Relaxed structures: P6/mmm NbAu2(10-11) on Fm-3m CaO(100)

2 cells of NbAu2(10-11) on 4 of CaO(100), with [1-210] along [001]; the film is strained by +3.1% and −1.5% in the plane and +0.0% along its normal. The learned potential PET-MAD placed the film on the substrate, for up to three pairs of terminations. DFT then relaxed up to 6 Å on each side of the interface, with the rest of the substrate held and the rest of the film rigid, and the same atoms of each slab alone.

The interface (24 Au, 32 Ca, 12 Nb and 32 O atoms), relaxed in r2SCAN+rVV10:
100
Lattice="3.3892 3.3892 0 -6.7783 6.7783 0 0 0 44.8" pbc="T T F"
Ca -1.694 5.081 6.739
Ca 1.696 5.081 6.739
Ca -5.083 8.47 6.739
Ca -1.694 8.47 6.739
O -0.001 3.386 6.769
O -3.39 6.775 6.769
O -0.001 6.775 6.769
O -3.39 10.165 6.769
O 1.694 1.694 9.114
Ca -3.388 3.388 9.104
Ca 0.001 3.388 9.104
O -1.695 5.084 9.114
O 1.694 5.084 9.114
Ca -6.778 6.777 9.104
Ca -3.389 6.777 9.104
O -1.695 8.473 9.114
O 0 0 11.496
Ca -1.695 1.695 11.496
Ca 1.695 1.695 11.496
O -3.389 3.389 11.496
O 0 3.389 11.496
Ca -5.084 5.084 11.496
Ca -1.695 5.084 11.496
O -3.389 6.778 11.496
Ca 0 0 13.893
O -1.695 1.695 13.893
O 1.695 1.695 13.893
Ca -3.389 3.389 13.893
Ca 0 3.389 13.893
O -5.084 5.084 13.893
O -1.695 5.084 13.893
Ca -3.389 6.778 13.893
O 0 0 16.289
Ca -1.695 1.695 16.289
Ca 1.695 1.695 16.289
O -3.389 3.389 16.289
O 0 3.389 16.289
Ca -5.084 5.084 16.289
Ca -1.695 5.084 16.289
O -3.389 6.778 16.289
Ca 0 0 18.686
O -1.695 1.695 18.686
O 1.695 1.695 18.686
Ca -3.389 3.389 18.686
Ca 0 3.389 18.686
O -5.084 5.084 18.686
O -1.695 5.084 18.686
Ca -3.389 6.778 18.686
Ca 1.684 1.706 21.001
O -0.003 0.004 21.143
Ca -1.691 1.692 21.121
O -3.39 3.39 21.063
O 0.039 3.351 21.109
Ca -5.09 5.09 21.06
Ca -1.685 5.075 21.05
O -3.436 6.826 21.068
O -5.111 5.112 23.291
O -1.71 5.101 23.302
O -1.668 1.669 23.376
Ca -3.436 3.437 23.46
Ca -3.337 6.727 23.471
Ca -0.11 3.501 23.636
Ca -6.731 6.733 23.633
O -4.982 8.374 24.246
Au -1.253 1.257 26.072
Nb 1.657 1.735 26.232
Au -2.661 6.054 26.168
Au -5.353 5.357 26.577
Au -0.402 3.795 26.662
Nb -3.218 3.222 26.827
Au -0.081 0.083 28.249
Nb -3.909 7.302 28.416
Au -1.78 5.172 28.537
Nb -2.139 2.141 28.786
Au 0.852 2.54 28.987
Au -4.299 4.302 29.099
Au -0.654 4.045 30.65
Au -5.828 5.83 30.59
Nb -1.025 1.027 31.047
Nb -2.774 6.165 31.011
Au -3.145 3.147 31.336
Au -4.84 8.231 31.336
Au 0.376 3.016 32.873
Au -4.707 4.71 32.873
Nb -0.003 0.005 33.24
Nb -1.697 5.089 33.24
Au -2.061 2.064 33.564
Au -3.755 7.148 33.564
Au 1.511 1.877 35.169
Au -0.183 6.96 35.169
Nb -0.582 3.971 35.541
Nb -5.665 5.666 35.541
Au 2.41 4.368 35.818
Au -2.674 6.063 35.818
Au -2.392 2.422 37.616
Nb 0.513 2.898 37.578
Nb -4.57 4.593 37.578
Au -4.086 7.506 37.616
Au -1.578 5 38.105
Au -6.661 6.695 38.105

The strained slab of P6/mmm NbAu2(10-11) alone (24 Au and 12 Nb atoms), relaxed in r2SCAN+rVV10:
36
Lattice="3.3892 3.3892 0 -6.7783 6.7783 0 0 0 25.6" pbc="T T F"
Au 2.21 4.567 6.82
Au -2.874 6.261 6.82
Au -0.374 3.762 7.295
Nb 0.165 6.611 7.33
Nb -4.919 8.306 7.33
Au -2.069 8.846 7.295
Au 3.287 3.489 9.085
Au -1.797 5.183 9.085
Nb 1.198 5.577 9.368
Nb -3.886 7.272 9.368
Au 0.802 2.585 9.712
Au -0.893 7.668 9.712
Au -0.704 4.09 11.318
Au -2.399 9.174 11.318
Nb 2.34 4.436 11.729
Nb -2.744 6.13 11.729
Au 0.241 6.535 12.026
Au -4.843 8.229 12.026
Au 0.373 3.014 13.563
Au -1.322 8.097 13.563
Nb 3.383 3.392 13.93
Nb -1.701 5.087 13.93
Au 1.325 5.452 14.255
Au -3.759 7.146 14.255
Au 1.508 1.875 15.86
Au -0.187 6.958 15.86
Nb -0.585 3.969 16.231
Nb -2.28 9.053 16.231
Au 2.406 4.366 16.509
Au -2.678 6.061 16.509
Au -2.395 2.42 18.306
Nb 0.509 2.896 18.268
Nb -4.574 4.591 18.268
Au -4.09 7.504 18.306
Au -1.581 4.998 18.795
Au -6.665 6.693 18.795
